Relaxed structures from a DFT study of these cases:
- N on Si's site with added H near the interface of SiO2 on Si(001)
- N on Si's site near the interface of SiO2 on Si(001)

They can include metastable forms and reference structures, such as a clean host or a free molecule. Learned potentials proposed many of the starting structures, and made any amorphous part.

A periodic cell (H6NO86Si165, charge +1), relaxed in HSE06:
258
Lattice="12.1738 0 0 0 12.1738 0 -0.3008 0.1299 29.8115" pbc="T T T"
O 0.977 8.334 0.049
O 5.995 6.085 0.148
Si 9.38 11.272 0.132
O 3.835 1.38 0.275
Si 2.473 8.959 0.426
O 10.438 10.123 0.524
Si 2.282 0.929 0.579
Si 5.317 1.918 0.735
Si 4.504 5.562 0.656
Si 7.482 6.626 0.707
Si 11.732 7.691 0.663
Si 7.14 10.576 0.663
Si 11.919 3.915 0.784
Si 9.574 3.299 0.941
O 9.872 0.333 1.036
Si 2.341 10.985 1.718
Si 3.532 7.346 1.845
Si 6.134 0.079 1.967
Si 1.127 2.436 1.991
Si 12.107 5.883 2.019
Si 7.224 8.6 1.967
Si 10.92 9.447 1.955
Si 4.837 3.743 2.092
Si 8.425 4.977 2.08
Si 9.668 1.404 2.254
Si 0.532 10.421 3.196
Si 4.193 11.559 3.182
Si 2.936 3.146 3.342
Si 1.778 6.648 3.282
Si 5.34 8.014 3.264
Si 6.651 4.286 3.446
Si 10.258 5.563 3.425
Si 9.055 9.104 3.369
Si 7.818 0.691 3.477
Si 11.59 1.784 3.485
Si 3.558 1.223 4.588
Si 1.139 8.552 4.568
Si 10.878 3.684 4.727
Si 2.373 4.923 4.743
Si 6.002 6.185 4.668
Si 4.772 9.802 4.662
Si 8.456 10.968 4.715
Si 7.21 2.482 4.828
Si 9.661 7.35 4.795
Si -0.039 12.11 4.755
Si 1.791 0.613 6.04
Si 11.535 7.977 6.043
Si 2.943 9.157 5.995
Si 5.336 1.822 6.056
Si 9.064 3.084 6.119
Si 0.529 4.31 6.068
Si 4.209 5.532 6.058
Si 7.808 6.74 6.091
Si 6.613 10.36 6.054
Si 10.275 11.572 6.089
Si 9.682 1.25 7.441
Si 1.149 2.458 7.386
Si 4.781 3.678 7.396
Si -0.067 6.14 7.411
Si 3.575 7.355 7.397
Si 10.886 9.757 7.442
Si 2.366 10.966 7.398
Si 5.984 12.176 7.419
Si 8.42 4.915 7.457
Si 7.225 8.55 7.459
Si 2.968 3.068 8.746
Si 7.826 0.635 8.753
Si 11.513 1.893 8.788
Si 6.577 4.284 8.797
Si 10.278 5.529 8.774
Si 1.76 6.73 8.761
Si 5.389 7.932 8.796
Si 9.074 9.132 8.821
Si 0.535 10.406 8.765
Si 4.164 11.542 8.792
Si -0.078 0.059 10.123
Si 3.574 1.24 10.101
Si 7.237 2.462 10.118
Si 2.387 4.894 10.105
Si 1.119 8.557 10.093
Si 8.429 10.989 10.116
Si 10.924 3.744 10.166
Si 5.958 6.108 10.188
Si 9.674 7.283 10.196
Si 4.761 9.718 10.174
Si 1.747 0.665 11.468
Si 5.408 1.838 11.453
Si 9.069 3.102 11.463
Si 0.632 4.34 11.535
Si 7.815 6.674 11.525
Si 11.542 7.922 11.522
Si 2.893 9.087 11.511
Si 6.595 10.388 11.473
Si 10.253 11.626 11.455
Si 4.112 5.489 11.583
Si 9.674 1.294 12.811
Si 4.838 3.634 12.849
Si 7.106 8.521 12.783
Si 10.795 9.759 12.763
Si 2.322 10.971 12.755
Si 6.007 12.22 12.837
Si 1.202 2.488 12.871
Si 8.504 4.87 12.905
Si 0.213 6.195 12.969
Si 3.292 7.253 13.001
Si 0.51 10.246 14.042
N 1.734 6.708 14.149
Si 8.935 9.169 14.105
Si 4.124 11.598 14.113
Si 7.848 0.724 14.178
Si 11.502 1.897 14.167
Si 10.457 5.515 14.171
Si 5.262 7.945 14.179
Si 3.027 3.11 14.25
Si 6.616 4.228 14.281
Si 2.335 5.197 15.311
Si 1.191 8.264 15.289
Si -0.094 12.136 15.35
Si 9.681 7.351 15.379
Si 5.961 6.155 15.486
Si 4.789 9.82 15.516
Si 8.391 11.033 15.458
Si 3.564 1.142 15.63
Si 10.892 3.687 15.609
Si 7.142 2.374 15.744
Si 7.924 6.586 16.653
Si 11.35 8.286 16.701
Si 2.858 9.249 16.694
Si 10.37 11.319 16.675
Si 1.754 12.212 16.742
Si 0.671 4.323 16.789
Si 4.133 5.685 16.849
Si 6.446 10.935 16.772
Si 8.861 3.549 16.878
Si 5.522 1.043 16.991
O 11.016 9.843 16.961
O 8.254 5.054 17.113
O 2.122 10.648 17.062
H 4.257 4.303 17.403
O 0.479 5.634 17.706
O 1.242 3.174 17.796
O 7.872 7.654 17.879
H 10.175 12.038 17.959
O 3.061 8.437 18.109
O 1.358 0.622 18.209
O 11.447 7.773 18.24
O 6.853 10.156 18.165
O 9.223 3.116 18.409
Si 4.117 7.302 18.615
Si 11.723 6.308 18.835
Si 7.019 8.672 18.796
Si 1.625 2.05 18.907
O 10.344 5.494 18.939
O 5.539 8.031 18.876
Si 4.61 1.318 19.207
O 3.214 2.18 19.207
Si 9.637 4.184 19.569
O 4.297 12.003 19.8
O 3.717 6.719 20.092
O 5.64 2.092 20.179
O 0.365 6.357 20.196
O 7.811 8.821 20.188
O 0.731 2.088 20.253
O 8.37 4.68 20.398
O 10.723 3.464 20.474
H 2.106 11.029 20.626
O 6.067 5.75 20.793
O 10.597 0.9 21.074
O 8.009 1.46 21.092
Si 11.53 2.236 21.101
H 2.386 8 21.069
O 8.738 11.141 21.094
Si 3.443 11.406 21.076
Si 4.693 6.374 21.371
Si 6.558 2.019 21.511
Si 7.257 4.936 21.517
Si 8.111 9.709 21.514
Si 9.137 0.434 21.628
Si 0.518 6.992 21.67
O 1.683 8.102 21.713
O 4.186 10.123 21.711
O 6.721 3.52 22.079
O 11.304 7.692 22.066
O 3.352 0.388 22.206
O 5.03 7.725 22.172
O 3.996 5.254 22.292
O 6.705 9.842 22.28
O 9.166 9.036 22.511
O 5.863 1.089 22.646
O 11.804 2.673 22.634
O 0.799 5.735 22.639
Si 5.228 9.274 22.593
O 7.773 5.815 22.771
O 9.087 0.49 23.244
Si 4.339 1.159 23.221
O 3.909 2.707 23.169
O 9.983 4.582 23.18
Si 10.362 8.253 23.234
Si 3.883 4.257 23.564
Si 11.025 3.509 23.79
Si 8.96 5.638 23.86
O 9.717 7.039 24.093
Si 1.086 5.325 24.165
O 11.248 9.16 24.243
O 5.011 9.427 24.194
O 2.469 4.53 24.27
O 11.333 0.242 24.48
Si 9.878 0.923 24.577
O 5.053 4.547 24.647
O 4.245 0.476 24.69
O 10.123 2.513 24.678
O -0.07 4.311 24.682
O 1.141 6.665 25.044
O 1.712 11.999 24.989
O 4.809 7.07 25.155
O 8.418 5.096 25.273
Si 5.443 8.52 25.471
O 7.065 8.517 25.641
Si 0.239 12.156 25.636
Si 3.1 0.115 25.78
O 9.087 0.46 25.887
Si 4.956 5.625 25.852
Si 11.18 9.377 25.856
O 9.596 9.417 26.147
O -0.238 10.747 26.313
Si 1.134 7.378 26.488
O 2.268 8.53 26.517
O 0.335 1.306 26.607
O 11.88 8.135 26.642
Si 7.769 5.085 26.747
O 6.298 5.742 26.728
Si 8.077 9.281 26.657
O 3.321 11.017 26.745
O 2.926 1.401 26.757
O 3.7 5.226 26.766
O 7.483 10.777 26.838
O 4.818 8.993 26.89
O 7.477 3.577 27.225
Si 8.314 12.118 27.19
Si 3.324 9.491 27.27
Si 1.577 1.931 27.486
O 1.767 3.552 27.642
O 1.417 6.21 27.594
O 7.316 1.063 27.767
Si 2.504 5.006 27.818
O 8.735 5.909 27.759
O 8.161 8.492 28.064
Si 7.309 2.531 28.433
O 9.345 11.748 28.38
Si 8.743 7.167 28.809
O 1.301 1.226 28.921
O 3.013 9.396 28.86
H -0.154 4.275 29.186
H 6.037 10.489 29.244
O 5.918 2.591 29.278
O 3.193 5.172 29.279
O 8.572 2.828 29.391
O 10.267 7.436 29.356

A periodic cell (H6NO86Si165, net moment 1 μB), relaxed in HSE06:
258
Lattice="12.1738 0 0 0 12.1738 0 -0.3008 0.1299 29.8115" pbc="T T T"
O 0.952 8.336 0.046
O 5.963 6.089 0.137
Si 9.352 11.283 0.12
O 3.803 1.386 0.257
Si 2.448 8.961 0.423
O 10.412 10.137 0.518
Si 2.248 0.937 0.572
Si 4.469 5.571 0.648
Si 5.285 1.921 0.722
Si 7.448 6.631 0.706
Si 11.707 7.702 0.67
Si 7.111 10.579 0.653
Si 11.89 3.926 0.782
Si 9.545 3.308 0.944
O 9.835 0.349 1.019
Si 2.307 10.991 1.707
Si 3.502 7.35 1.846
Si 6.1 0.081 1.955
Si 1.097 2.443 1.986
Si 12.078 5.89 2.023
Si 7.188 8.603 1.963
Si 10.89 9.46 1.953
Si 4.804 3.747 2.077
Si 8.395 4.985 2.079
Si 9.636 1.409 2.25
Si 0.502 10.428 3.196
Si 4.155 11.565 3.171
Si 2.907 3.15 3.335
Si 1.75 6.652 3.287
Si 5.305 8.014 3.267
Si 6.617 4.29 3.435
Si 10.229 5.567 3.428
Si 9.022 9.102 3.361
Si 7.783 0.691 3.468
Si 11.559 1.788 3.478
Si 3.525 1.228 4.582
Si 1.105 8.557 4.57
Si 10.849 3.683 4.728
Si 2.346 4.922 4.744
Si 5.963 6.179 4.671
Si 4.723 9.806 4.652
Si 8.414 10.963 4.702
Si 7.176 2.486 4.814
Si 9.627 7.353 4.796
Si 12.102 12.118 4.753
Si 1.76 0.62 6.041
Si 5.304 1.837 6.046
Si 11.503 7.977 6.046
Si 2.905 9.159 6.002
Si 6.558 10.367 6.036
Si 9.029 3.079 6.11
Si 0.505 4.305 6.069
Si 4.174 5.524 6.074
Si 7.77 6.738 6.085
Si 10.235 11.561 6.072
Si 9.638 1.232 7.422
Si 1.126 2.46 7.402
Si 4.739 3.665 7.421
Si 8.376 4.905 7.448
Si 12.079 6.133 7.407
Si 3.536 7.352 7.405
Si 7.16 8.556 7.431
Si 10.856 9.762 7.44
Si 2.331 10.975 7.401
Si 5.947 12.194 7.4
Si 7.781 0.641 8.746
Si 10.244 5.506 8.749
Si 11.473 1.85 8.761
Si 2.932 3.057 8.802
Si 6.539 4.286 8.81
Si 1.726 6.716 8.774
Si 5.348 7.935 8.802
Si 9.006 9.147 8.77
Si 0.508 10.401 8.778
Si 4.135 11.58 8.777
Si -0.09 0.056 10.147
Si 7.177 2.453 10.132
Si 10.859 3.68 10.116
Si 9.592 7.29 10.105
Si 1.101 8.551 10.1
Si 4.747 9.771 10.133
Si 8.406 10.999 10.099
Si 3.52 1.213 10.173
Si 2.345 4.894 10.152
Si 5.891 6.101 10.207
Si 11.432 7.924 11.415
Si 5.356 1.858 11.505
Si 9.023 3.068 11.461
Si 0.54 4.244 11.482
Si 7.79 6.655 11.49
Si 2.916 9.147 11.467
Si 6.581 10.409 11.453
Si 10.229 11.63 11.451
Si 1.699 0.613 11.584
Si 4.056 5.534 11.653
Si -0.104 6.095 12.721
Si 7.172 8.541 12.726
Si 10.791 9.753 12.724
Si 9.656 1.28 12.835
Si 1.154 2.478 12.947
Si 4.739 3.648 12.924
Si 8.397 4.823 12.886
Si 2.275 10.876 12.88
Si 6.006 12.223 12.855
Si 3.401 7.443 13
Si 10.334 5.447 14.1
Si 5.402 7.992 14.127
Si 8.95 9.187 14.059
Si 4.149 11.559 14.133
Si 7.851 0.717 14.223
Si 11.47 1.837 14.243
Si 0.409 10.085 14.165
Si 6.558 4.223 14.303
Si 2.96 3.114 14.383
Si 2.028 7.525 15.016
N 0.536 8.545 15.104
Si 9.681 7.34 15.275
Si -0.096 12.053 15.43
Si 5.978 6.189 15.491
Si 4.949 9.828 15.503
Si 8.453 11.018 15.484
Si 10.92 3.714 15.614
Si 3.57 1.071 15.662
Si 2.405 5.129 15.707
Si 7.162 2.399 15.781
Si 11.487 8.275 16.346
Si 7.963 6.638 16.625
Si 3.067 9.052 16.602
Si 1.82 11.99 16.744
O 2.15 10.386 16.819
Si 6.525 10.955 16.807
Si 10.413 11.171 16.768
Si 8.905 3.613 16.885
Si 5.551 1.035 17.006
Si 0.722 4.088 16.963
Si 4.339 5.547 17.043
O 8.295 5.116 17.118
O 10.999 9.654 17.053
O -0.117 7.339 17.549
O 1.135 2.63 17.58
H 4.838 4.282 17.658
O 7.923 7.707 17.856
O 3.208 8.377 18.096
H 10.186 11.831 18.078
O 6.894 10.184 18.218
O 1.537 0.234 18.31
O 0.586 4.97 18.317
O 9.326 3.26 18.427
Si 4.242 7.262 18.673
Si 11.918 6.265 18.75
Si 7.094 8.694 18.823
Si 1.617 1.756 18.86
O 10.398 5.742 18.977
O 5.634 8.034 18.992
Si 4.619 1.302 19.209
O 3.175 2.08 19.183
Si 9.754 4.359 19.553
O 4.38 11.988 19.851
O 3.763 6.741 20.149
O 0.421 6.835 20.075
O 0.7 1.931 20.182
O 5.567 2.156 20.209
O 7.918 8.832 20.205
O 10.877 3.606 20.409
O 8.49 4.774 20.439
H 2.144 11.043 20.62
O 6.136 5.782 20.788
O 10.52 1.005 20.996
O 7.929 1.415 21.039
Si 11.533 2.277 21.021
O 8.801 11.146 21.143
Si 3.478 11.401 21.091
H 2.4 8.349 21.224
Si 4.76 6.383 21.387
Si 6.531 2.057 21.501
Si 7.328 4.978 21.515
Si 8.139 9.725 21.538
Si 9.112 0.48 21.606
Si 0.547 7.192 21.635
O 4.166 10.088 21.736
O 1.701 8.289 21.876
O 6.795 3.549 22.052
O 11.301 7.796 22.076
O 3.372 0.376 22.228
O 5.094 7.715 22.227
O 6.699 9.888 22.239
O 4.086 5.226 22.276
O 0.827 5.852 22.513
O 11.809 2.675 22.571
O 9.118 9.046 22.608
Si 5.252 9.277 22.601
O 5.854 1.163 22.679
O 7.785 5.849 22.801
O 9.092 0.6 23.221
Si 4.33 1.179 23.243
O 3.848 2.714 23.218
O 9.961 4.565 23.153
Si 10.36 8.283 23.271
Si 3.896 4.276 23.562
Si 11.055 3.525 23.731
Si 8.983 5.641 23.868
Si 1.093 5.429 24.048
O 9.777 7.022 24.11
O 2.484 4.66 24.215
O 5.046 9.444 24.204
O 11.239 9.199 24.277
O 11.323 0.222 24.474
Si 9.895 0.963 24.567
O -0.036 4.384 24.558
O 4.244 0.483 24.71
O 10.214 2.538 24.691
O 5.061 4.541 24.658
O 1.1 6.749 24.964
O 1.707 11.998 24.999
O 4.801 7.077 25.16
O 8.446 5.097 25.284
Si 5.449 8.522 25.478
Si 0.231 12.164 25.636
O 7.07 8.513 25.658
Si 3.094 0.119 25.791
O 9.081 0.501 25.87
Si 4.961 5.629 25.851
Si 11.175 9.401 25.887
O 9.594 9.425 26.185
O -0.245 10.772 26.346
Si 1.129 7.399 26.439
O 2.274 8.541 26.489
O 0.322 1.326 26.588
Si 7.774 5.099 26.747
O 6.307 5.763 26.716
O 11.884 8.156 26.656
Si 8.068 9.295 26.672
O 2.912 1.403 26.766
O 3.714 5.212 26.768
O 7.479 10.798 26.811
O 3.321 11.022 26.756
O 4.817 8.997 26.895
O 7.466 3.594 27.227
Si 8.307 12.142 27.169
Si 3.319 9.492 27.268
Si 1.558 1.94 27.482
O 1.411 6.207 27.515
O 1.753 3.56 27.629
O 7.302 1.08 27.746
Si 2.493 5.013 27.794
O 8.727 5.931 27.762
O 8.134 8.517 28.086
Si 7.287 2.542 28.428
O 9.326 11.762 28.368
Si 8.717 7.183 28.82
O 1.265 1.239 28.913
O 2.991 9.384 28.852
H -0.185 4.288 29.183
H 6.013 10.492 29.231
O 5.889 2.59 29.262
O 3.151 5.201 29.265
O 8.544 2.835 29.391
O 10.242 7.452 29.362

A periodic cell (H6NO86Si165, net moment 1 μB), relaxed in HSE06:
258
Lattice="12.1738 0 0 0 12.1738 0 -0.3008 0.1299 29.8115" pbc="T T T"
O 0.958 8.345 0.041
O 5.977 6.101 0.137
Si 9.364 11.283 0.136
O 3.812 1.4 0.258
Si 2.454 8.969 0.423
O 10.424 10.133 0.519
Si 2.261 0.941 0.574
Si 5.293 1.936 0.724
Si 4.487 5.576 0.651
Si 7.463 6.64 0.704
Si 11.715 7.702 0.662
Si 7.124 10.591 0.662
Si 11.901 3.932 0.773
Si 9.556 3.314 0.935
O 9.864 0.348 1.027
Si 2.323 10.999 1.708
Si 3.517 7.36 1.84
Si 6.114 0.099 1.955
Si 1.111 2.456 1.979
Si 12.093 5.894 2.015
Si 7.209 8.614 1.962
Si 10.906 9.458 1.953
Si 4.822 3.76 2.084
Si 8.411 4.993 2.073
Si 9.655 1.42 2.247
Si 0.516 10.437 3.19
Si 4.173 11.58 3.169
Si 2.919 3.168 3.33
Si 1.764 6.665 3.277
Si 5.325 8.031 3.258
Si 6.637 4.306 3.436
Si 10.244 5.581 3.42
Si 9.04 9.12 3.365
Si 7.801 0.71 3.464
Si 11.575 1.807 3.475
Si 3.543 1.248 4.572
Si 1.126 8.571 4.563
Si 4.752 9.824 4.647
Si 10.864 3.703 4.723
Si 2.361 4.942 4.738
Si 5.991 6.203 4.661
Si 8.44 10.989 4.703
Si 12.12 12.133 4.742
Si 7.201 2.504 4.813
Si 9.649 7.368 4.79
Si 1.777 0.64 6.023
Si 5.325 1.855 6.035
Si 11.522 7.998 6.038
Si 2.93 9.179 5.987
Si 6.589 10.384 6.034
Si 9.049 3.105 6.114
Si 0.516 4.332 6.061
Si 4.199 5.555 6.051
Si 7.796 6.757 6.085
Si 10.259 11.599 6.075
Si 5.977 0.04 7.39
Si 9.676 1.274 7.438
Si 1.141 2.482 7.376
Si 4.776 3.703 7.387
Si 12.095 6.16 7.406
Si 3.562 7.376 7.391
Si 7.195 8.574 7.434
Si 10.871 9.787 7.424
Si 2.356 10.998 7.377
Si 8.408 4.932 7.458
Si 7.814 0.66 8.739
Si 2.962 3.097 8.733
Si 0.523 10.443 8.741
Si 11.509 1.926 8.785
Si 6.563 4.307 8.801
Si 10.269 5.548 8.771
Si 1.748 6.752 8.755
Si 5.376 7.947 8.793
Si 9.04 9.168 8.778
Si 4.162 11.589 8.756
Si -0.074 0.092 10.116
Si 3.576 1.274 10.086
Si 7.24 2.482 10.115
Si 2.379 4.911 10.1
Si 9.619 7.328 10.142
Si 1.102 8.597 10.06
Si 4.762 9.775 10.123
Si 8.418 11.014 10.1
Si 10.942 3.773 10.179
Si 5.921 6.117 10.207
Si 5.41 1.856 11.446
Si 11.471 7.974 11.432
Si 2.91 9.147 11.433
Si 10.243 11.663 11.434
Si 1.753 0.716 11.462
Si 9.078 3.122 11.459
Si 7.8 6.685 11.511
Si 6.59 10.394 11.456
Si 0.64 4.403 11.562
Si 4.067 5.518 11.615
Si 10.784 9.799 12.728
Si 2.313 10.998 12.718
Si 9.688 1.318 12.815
Si 7.066 8.512 12.778
Si 6.012 12.223 12.826
Si 1.225 2.526 12.899
Si 4.835 3.632 12.865
Si 8.532 4.892 12.899
Si 0.209 6.35 12.883
Si 3.177 7.343 12.941
N 1.574 7.131 13.789
Si 0.484 10.347 14.024
Si 10.503 5.565 14.13
Si 8.922 9.178 14.06
Si 4.155 11.489 14.084
Si 7.859 0.724 14.171
Si 11.518 1.931 14.184
Si 5.202 7.889 14.152
Si 3.121 2.889 14.305
Si 6.646 4.218 14.267
Si 1.178 8.334 15.102
Si 9.69 7.38 15.338
Si 8.405 11.023 15.436
Si -0.083 12.181 15.383
Si 5.975 6.129 15.473
Si 4.818 9.75 15.511
Si 3.613 0.956 15.64
Si 10.96 3.75 15.594
Si 7.177 2.374 15.745
Si 2.686 4.589 15.802
Si 7.948 6.597 16.614
Si 11.41 8.293 16.596
Si 2.849 9.132 16.594
Si 10.38 11.299 16.667
Si 6.469 10.905 16.76
Si 1.779 12.083 16.787
Si 8.918 3.574 16.854
Si 0.732 4.13 16.942
Si 5.559 1.006 16.992
O 11.034 9.829 16.959
O 8.306 5.076 17.095
Si 4.471 5.398 17.104
O 2.108 10.506 17.068
H 5.149 4.28 17.826
O 0.612 5.503 17.787
O 7.855 7.627 17.875
O 3.069 8.204 17.943
O 0.898 2.942 18.044
H 10.152 11.998 17.959
O 11.553 7.699 18.105
O 6.892 10.145 18.161
O 1.426 0.428 18.294
O 9.272 3.132 18.39
Si 4.176 7.205 18.601
Si 11.818 6.283 18.801
Si 7.021 8.659 18.788
O 5.523 8.066 18.895
Si 1.576 1.858 19.02
O 10.431 5.481 18.973
Si 4.596 1.293 19.194
O 3.173 2.121 19.202
Si 9.722 4.16 19.569
O 4.313 11.976 19.81
O 3.741 6.711 20.11
O 5.596 2.092 20.187
O 0.421 6.445 20.181
O 7.808 8.795 20.191
O 0.771 1.834 20.425
O 10.813 3.388 20.44
O 8.459 4.645 20.429
H 2.116 10.993 20.624
O 6.113 5.743 20.776
O 10.555 0.853 21.123
O 7.971 1.427 21.078
H 2.427 8.008 21.127
O 8.709 11.116 21.126
Si 3.452 11.373 21.073
Si 11.535 2.148 21.151
Si 4.73 6.349 21.363
Si 6.534 2.015 21.5
Si 7.303 4.921 21.499
Si 8.099 9.673 21.52
Si 9.088 0.412 21.652
Si 0.545 7.011 21.674
O 4.186 10.082 21.707
O 1.741 8.084 21.794
O 6.735 3.514 22.061
O 11.335 7.721 22.071
O 3.354 0.349 22.21
O 5.055 7.685 22.198
O 4.039 5.215 22.276
O 6.701 9.81 22.301
O 9.158 9.002 22.515
O 0.769 5.723 22.627
Si 5.224 9.241 22.597
O 5.85 1.098 22.655
O 11.775 2.626 22.678
O 7.79 5.806 22.764
Si 4.324 1.144 23.22
O 3.876 2.688 23.181
O 9.983 4.562 23.192
Si 10.371 8.248 23.234
O 9.028 0.507 23.268
Si 3.884 4.243 23.558
Si 11.015 3.49 23.816
Si 8.968 5.631 23.859
O 9.746 7.022 24.092
Si 1.074 5.324 24.151
O 11.235 9.171 24.25
O 4.988 9.41 24.196
O 2.471 4.555 24.252
O 11.29 0.23 24.489
Si 9.84 0.926 24.591
O 4.225 0.464 24.693
O 10.105 2.512 24.718
O -0.064 4.298 24.687
O 5.046 4.525 24.654
O 1.114 6.666 25.03
O 1.682 12 24.984
O 4.796 7.053 25.161
O 8.413 5.105 25.274
Si 5.424 8.507 25.472
O 7.046 8.511 25.643
Si 0.21 12.156 25.636
Si 3.073 12.284 25.774
O 9.05 0.463 25.9
Si 4.945 5.607 25.853
Si 11.161 9.38 25.861
O 9.575 9.421 26.148
O -0.256 10.748 26.323
Si 1.113 7.374 26.477
O 2.249 8.524 26.507
O 0.31 1.31 26.601
O 11.86 8.134 26.641
Si 7.761 5.081 26.746
O 6.285 5.729 26.73
Si 8.056 9.279 26.657
O 3.295 11.01 26.735
O 2.901 1.395 26.75
O 3.687 5.211 26.765
O 7.456 10.772 26.843
O 4.796 8.985 26.888
O 7.474 3.567 27.211
Si 8.281 12.116 27.201
Si 3.302 9.486 27.264
Si 1.554 1.929 27.482
O 1.749 3.55 27.64
O 1.399 6.204 27.579
O 7.284 1.059 27.781
Si 2.487 5.004 27.815
O 8.72 5.905 27.763
O 8.143 8.489 28.061
Si 7.288 2.536 28.431
O 9.323 11.749 28.381
Si 8.727 7.167 28.811
O 1.276 1.225 28.915
O 2.992 9.397 28.851
H -0.176 4.298 29.174
H 6.03 10.504 29.236
O 5.892 2.613 29.264
O 3.173 5.183 29.274
O 8.549 2.836 29.387
O 10.252 7.444 29.352
